Relaxed structures: Fm-3m LuS(100) on Im-3m Ir3Ge7(100)

5 cells of LuS(100) on 1 of Ir3Ge7(100), with [031] along [001]; the film is strained by +2.8% and +2.8% in the plane and −0.5% along its normal. The learned potential PET-MAD placed the film on the substrate, for up to three pairs of terminations. DFT then relaxed up to 6 Å on each side of the interface, with the rest of the substrate held and the rest of the film rigid, and the same atoms of each slab alone.

The interface (42 Ge, 18 Ir, 25 Lu and 25 S atoms), relaxed in r2SCAN+rVV10:
110
Lattice="8.6742 0 0 0 8.6742 0 0 0 40.32" pbc="T T F"
Ge 8.635 4.316 7.349
Ge 4.321 8.561 7.351
Ge 1.362 1.344 8.215
Ge 7.319 1.335 8.211
Ge 1.352 7.304 8.21
Ge 7.302 7.295 8.203
Ir 4.323 4.291 8.807
Ge 4.329 1.902 8.905
Ge 1.932 4.307 8.961
Ge 6.712 4.306 9.034
Ge 4.326 6.678 9.094
Ir 8.666 2.916 9.793
Ir 8.668 5.731 9.784
Ir 2.929 8.653 9.796
Ir 5.739 8.653 9.786
Ge 1.481 1.468 11.135
Ge 7.188 1.46 11.133
Ge 1.467 7.183 11.135
Ge 7.198 7.185 11.137
Ir 4.34 4.349 11.282
Ge 0.002 4.324 11.866
Ge 4.334 8.672 11.868
Ge 2.909 2.906 12.599
Ge 5.765 2.904 12.601
Ge 2.901 5.768 12.609
Ge 5.771 5.767 12.612
Ir 0 8.673 12.675
Ge 2.168 0 14.052
Ge 6.506 0 14.052
Ir 4.337 1.389 14.052
Ge 0 2.168 14.052
Ir 1.389 4.337 14.052
Ir 7.285 4.337 14.052
Ge 0 6.506 14.052
Ir 4.337 7.285 14.052
Ir 0 0.001 15.448
Ge 2.942 2.939 15.551
Ge 5.734 2.941 15.551
Ge 2.94 5.731 15.553
Ge 5.732 5.734 15.552
Ge 4.341 0.001 16.17
Ge 0 4.334 16.17
Ge 1.481 1.463 16.877
Ge 7.211 1.481 16.879
Ge 1.465 7.195 16.873
Ge 7.195 7.209 16.875
Ir 4.338 4.337 17.289
Ir 5.727 0.015 18.27
Ir 0.023 2.95 18.268
Ir 8.66 5.722 18.261
Ir 2.954 8.653 18.261
Ge 4.359 2.139 18.722
Ge 2.139 4.319 18.72
Ge 6.532 4.362 18.719
Ge 4.316 6.534 18.712
Ge 1.409 1.361 19.621
Ge 7.329 1.384 19.619
Ge 1.373 7.274 19.618
Ge 7.308 7.324 19.616
Ir 4.32 4.342 20.075
Lu 3.405 1.8 21.64
Lu 6.919 3.385 21.599
Lu 1.837 5.297 21.635
Lu 5.32 6.877 21.579
Lu 0.024 0.001 21.936
S 5.951 0.834 22.314
S 0.855 2.758 22.314
S 7.873 5.929 22.309
S 2.785 7.847 22.309
S 4.404 4.338 22.366
S 0.03 0.006 24.781
S 3.491 1.752 24.809
S 6.958 3.468 24.825
S 1.777 5.22 24.805
S 5.244 6.933 24.825
Lu 6.108 0.867 24.886
Lu 0.892 2.602 24.887
Lu 4.357 4.345 24.915
Lu 7.848 6.083 24.885
Lu 2.626 7.821 24.885
Lu 0.03 0.007 27.541
S 6.102 0.874 27.541
Lu 3.5 1.742 27.541
S 0.898 2.609 27.541
Lu 6.97 3.477 27.541
S 4.367 4.344 27.541
Lu 1.765 5.211 27.541
S 7.837 6.079 27.541
Lu 5.235 6.946 27.541
S 2.633 7.814 27.541
S 0.032 0.009 30.168
Lu 6.105 0.875 30.225
S 3.501 1.744 30.168
Lu 0.9 2.61 30.225
S 6.971 3.479 30.168
Lu 4.37 4.345 30.225
S 1.767 5.214 30.168
Lu 7.84 6.08 30.225
S 5.236 6.949 30.168
Lu 2.635 7.815 30.225
Lu 0.037 0.005 32.719
Lu 3.507 1.739 32.719
Lu 6.977 3.474 32.719
Lu 1.772 5.209 32.719
Lu 5.242 6.944 32.719
S 6.11 0.875 33.005
S 0.906 2.609 33.005
S 4.375 4.344 33.005
S 7.845 6.079 33.005
S 2.64 7.814 33.005

The strained slab of Fm-3m LuS(100) alone (25 Lu and 25 S atoms), relaxed in r2SCAN+rVV10:
50
Lattice="8.6742 0 0 0 8.6742 0 0 0 24" pbc="T T F"
S 6.027 0.956 6.512
S 0.822 2.691 6.512
S 4.292 4.426 6.512
S 7.762 6.161 6.512
S 2.557 7.896 6.512
Lu 8.629 0.089 6.867
Lu 3.425 1.824 6.867
Lu 6.894 3.558 6.867
Lu 1.69 5.293 6.867
Lu 5.159 7.028 6.867
Lu 6.025 0.957 9.264
Lu 0.821 2.692 9.264
Lu 4.29 4.427 9.264
Lu 7.76 6.162 9.264
Lu 2.556 7.897 9.264
S 8.628 0.09 9.399
S 3.423 1.825 9.399
S 6.893 3.559 9.399
S 1.688 5.294 9.399
S 5.158 7.029 9.399
Lu 8.627 0.09 12.001
S 6.024 0.957 12.001
Lu 3.422 1.825 12.001
S 0.82 2.692 12.001
Lu 6.892 3.56 12.001
S 4.29 4.427 12.001
Lu 1.687 5.294 12.001
S 7.759 6.162 12.001
Lu 5.157 7.029 12.001
S 2.555 7.897 12.001
S 8.628 0.093 14.628
S 3.424 1.827 14.628
S 6.893 3.562 14.628
S 1.689 5.297 14.628
S 5.158 7.032 14.628
Lu 6.027 0.958 14.685
Lu 0.822 2.693 14.685
Lu 4.292 4.428 14.685
Lu 7.762 6.163 14.685
Lu 2.557 7.898 14.685
Lu 8.634 0.088 17.179
Lu 3.429 1.822 17.179
Lu 6.899 3.557 17.179
Lu 1.694 5.292 17.179
Lu 5.164 7.027 17.179
S 6.032 0.958 17.465
S 0.828 2.693 17.465
S 4.297 4.427 17.465
S 7.767 6.162 17.465
S 2.562 7.897 17.465

The interface (42 Ge, 18 Ir, 25 Lu and 25 S atoms), relaxed in r2SCAN+rVV10:
110
Lattice="8.6742 0 0 0 8.6742 0 0 0 40.32" pbc="T T F"
Ge 8.178 4.308 7.283
Ge 1.31 1.341 8.092
Ge 7.232 1.348 8.089
Ge 7.206 7.249 8.096
Ge 1.312 7.273 8.099
Ge 1.755 4.296 8.517
Ir 4.127 4.261 8.562
Ge 4.233 1.896 8.86
Ge 4.233 6.633 9.068
Ge 6.475 4.301 9.338
Ir 5.673 8.643 9.641
Ir 8.572 2.919 9.664
Ir 8.575 5.707 9.662
Ir 2.879 8.641 9.66
Ge 7.151 1.426 10.999
Ge 1.432 1.483 10.972
Ge 1.416 7.154 10.98
Ge 7.171 7.215 11.009
Ir 4.408 4.361 11.067
Ge 0.019 4.317 11.73
Ge 4.291 8.67 11.728
Ge 2.927 2.925 12.395
Ge 2.918 5.751 12.416
Ir -0.001 -0.001 12.521
Ge 5.767 2.902 12.455
Ge 5.777 5.775 12.468
Ge 2.168 0 13.902
Ge 6.506 0 13.902
Ir 4.337 1.389 13.902
Ge 0 2.168 13.902
Ir 1.389 4.337 13.902
Ir 7.285 4.337 13.902
Ge 0 6.506 13.902
Ir 4.337 7.285 13.902
Ir 0.007 0.003 15.293
Ge 2.945 2.934 15.386
Ge 5.739 2.928 15.402
Ge 2.929 5.744 15.392
Ge 5.727 5.739 15.384
Ge 4.33 0.002 16.049
Ge 0.004 4.334 16.008
Ge 1.514 1.441 16.748
Ge 7.171 7.228 16.721
Ge 7.212 1.46 16.755
Ge 1.464 7.217 16.764
Ir 4.337 4.337 17.082
Ir 0.045 2.935 18.089
Ir 8.627 5.739 18.067
Ir 5.721 0.012 18.161
Ir 2.942 8.643 18.204
Ge 6.519 4.358 18.519
Ge 4.343 6.507 18.485
Ge 4.346 2.125 18.622
Ge 2.188 4.298 18.553
Ge 1.219 1.201 19.511
Ge 7.419 7.449 19.483
Ge 7.191 1.559 19.586
Ge 1.473 7.066 19.628
Ir 4.452 4.322 19.914
Ge 0.02 4.351 20.169
Lu 5.108 7.024 21.247
Lu 3.166 1.925 21.462
Lu 8.502 0.091 21.895
Lu 6.644 3.496 21.897
Lu 1.562 5.452 22.161
S 5.703 0.914 22.343
S 4.065 4.503 22.262
S 2.598 8.011 22.389
S 0.71 2.639 22.478
S 7.471 6.209 22.46
S 8.446 0.099 24.897
Lu 5.838 0.944 24.949
S 6.703 3.547 24.873
Lu 4.125 4.443 24.934
S 1.517 5.322 24.924
S 3.253 1.856 24.956
Lu 0.643 2.725 25.009
Lu 7.583 6.164 25.008
S 4.977 7.024 24.979
Lu 2.381 7.912 24.964
Lu 8.443 0.095 27.639
S 5.841 0.962 27.639
Lu 3.239 1.83 27.639
S 0.636 2.697 27.639
Lu 6.708 3.565 27.639
S 4.106 4.432 27.639
Lu 1.504 5.299 27.639
S 7.576 6.167 27.639
Lu 4.973 7.034 27.639
S 2.371 7.902 27.639
S 8.444 0.098 30.266
Lu 5.843 0.963 30.323
S 3.24 1.832 30.266
Lu 0.639 2.698 30.323
S 6.71 3.567 30.266
Lu 4.109 4.433 30.323
S 1.505 5.302 30.266
Lu 7.578 6.168 30.323
S 4.975 7.037 30.266
Lu 2.374 7.903 30.323
Lu 8.45 0.093 32.817
Lu 3.246 1.827 32.817
Lu 6.715 3.562 32.817
Lu 1.511 5.297 32.817
Lu 4.98 7.032 32.817
S 5.848 0.963 33.103
S 0.644 2.697 33.103
S 4.114 4.432 33.103
S 7.583 6.167 33.103
S 2.379 7.902 33.103

The interface (42 Ge, 18 Ir, 25 Lu and 25 S atoms), relaxed in r2SCAN+rVV10:
110
Lattice="8.6742 0 0 0 8.6742 0 0 0 38.4" pbc="T T F"
Ge 2.939 2.933 6.643
Ge 2.955 5.711 6.647
Ge 5.745 5.734 6.641
Ge 5.723 2.949 6.654
Ir 0.002 8.661 7.126
Ge 8.67 2.367 7.503
Ge 8.673 6.282 7.464
Ge 2.38 8.668 7.486
Ge 6.299 8.667 7.498
Ir 4.339 1.39 8.201
Ir 1.391 4.332 8.196
Ir 7.281 4.333 8.204
Ir 4.335 7.276 8.196
Ge 2.863 2.857 9.532
Ge 5.809 2.861 9.532
Ge 2.865 5.802 9.527
Ge 5.81 5.807 9.53
Ir 8.672 0.003 9.632
Ge 0 4.331 10.274
Ge 4.337 8.667 10.273
Ge 1.425 1.42 10.984
Ge 7.246 1.424 10.984
Ge 1.423 7.246 10.977
Ge 7.25 7.247 10.979
Ir 4.337 4.338 11.054
Ir 2.948 0 12.443
Ir 5.726 0 12.443
Ge 4.337 2.168 12.443
Ir 0 2.948 12.443
Ge 2.168 4.337 12.443
Ge 6.506 4.337 12.443
Ir 0 5.726 12.443
Ge 4.337 6.506 12.443
Ir 4.333 4.347 13.829
Ge 1.402 1.412 13.928
Ge 7.274 1.409 13.917
Ge 1.403 7.273 13.926
Ge 7.275 7.264 13.926
Ge 8.653 4.343 14.58
Ge 4.359 8.672 14.586
Ge 2.848 2.905 15.286
Ge 5.781 2.858 15.274
Ge 2.875 5.822 15.301
Ge 5.813 5.794 15.309
Ir 0.003 0.009 15.598
Ir 4.306 1.411 16.66
Ir 7.25 4.292 16.659
Ir 1.372 4.37 16.673
Ir 4.375 7.264 16.715
Ge 2.222 0.006 17.014
Ge 6.572 0.007 17.006
Ge 8.672 2.183 17.195
Ge 0.076 6.532 17.189
Ge 5.587 3.016 18.141
Ge 3.121 5.541 18.119
Ge 2.78 2.849 18.164
Ge 5.863 5.715 18.25
Ir 0.29 0.068 18.498
Ge 4.72 0.068 18.75
Ge 8.606 4.408 18.778
Lu 2.353 7.468 20.08
Lu 0.788 2.261 20.434
Lu 4.199 4.088 20.47
Lu 7.535 5.82 20.95
S 8.416 8.384 20.961
Lu 5.869 0.594 21.206
S 3.268 1.519 21.283
S 6.781 3.168 21.261
S 1.635 5.007 21.265
S 4.939 6.65 21.303
S 0.699 2.357 23.773
S 4.172 4.1 23.817
Lu 1.564 4.975 23.833
S 7.642 5.829 23.77
S 2.413 7.577 23.825
Lu 8.47 8.448 23.768
S 5.897 0.631 23.851
Lu 3.328 1.481 23.857
Lu 6.759 3.196 23.853
Lu 5.057 6.736 23.864
Lu 5.892 0.621 26.509
S 3.29 1.488 26.509
Lu 0.688 2.356 26.509
S 6.76 3.223 26.509
Lu 4.158 4.09 26.509
S 1.555 4.958 26.509
Lu 7.627 5.825 26.509
S 5.025 6.693 26.509
Lu 2.423 7.56 26.509
S 8.495 8.428 26.509
S 5.894 0.623 29.136
S 0.689 2.358 29.136
S 4.159 4.093 29.136
S 7.629 5.828 29.136
S 2.424 7.563 29.136
Lu 3.293 1.489 29.193
Lu 6.762 3.224 29.193
Lu 1.558 4.959 29.193
Lu 5.027 6.694 29.193
Lu 8.497 8.428 29.193
Lu 5.899 0.619 31.687
Lu 0.695 2.353 31.687
Lu 4.165 4.088 31.687
Lu 7.634 5.823 31.687
Lu 2.43 7.558 31.687
S 3.298 1.488 31.973
S 6.768 3.223 31.973
S 1.563 4.958 31.973
S 5.033 6.693 31.973
S 8.502 8.428 31.973
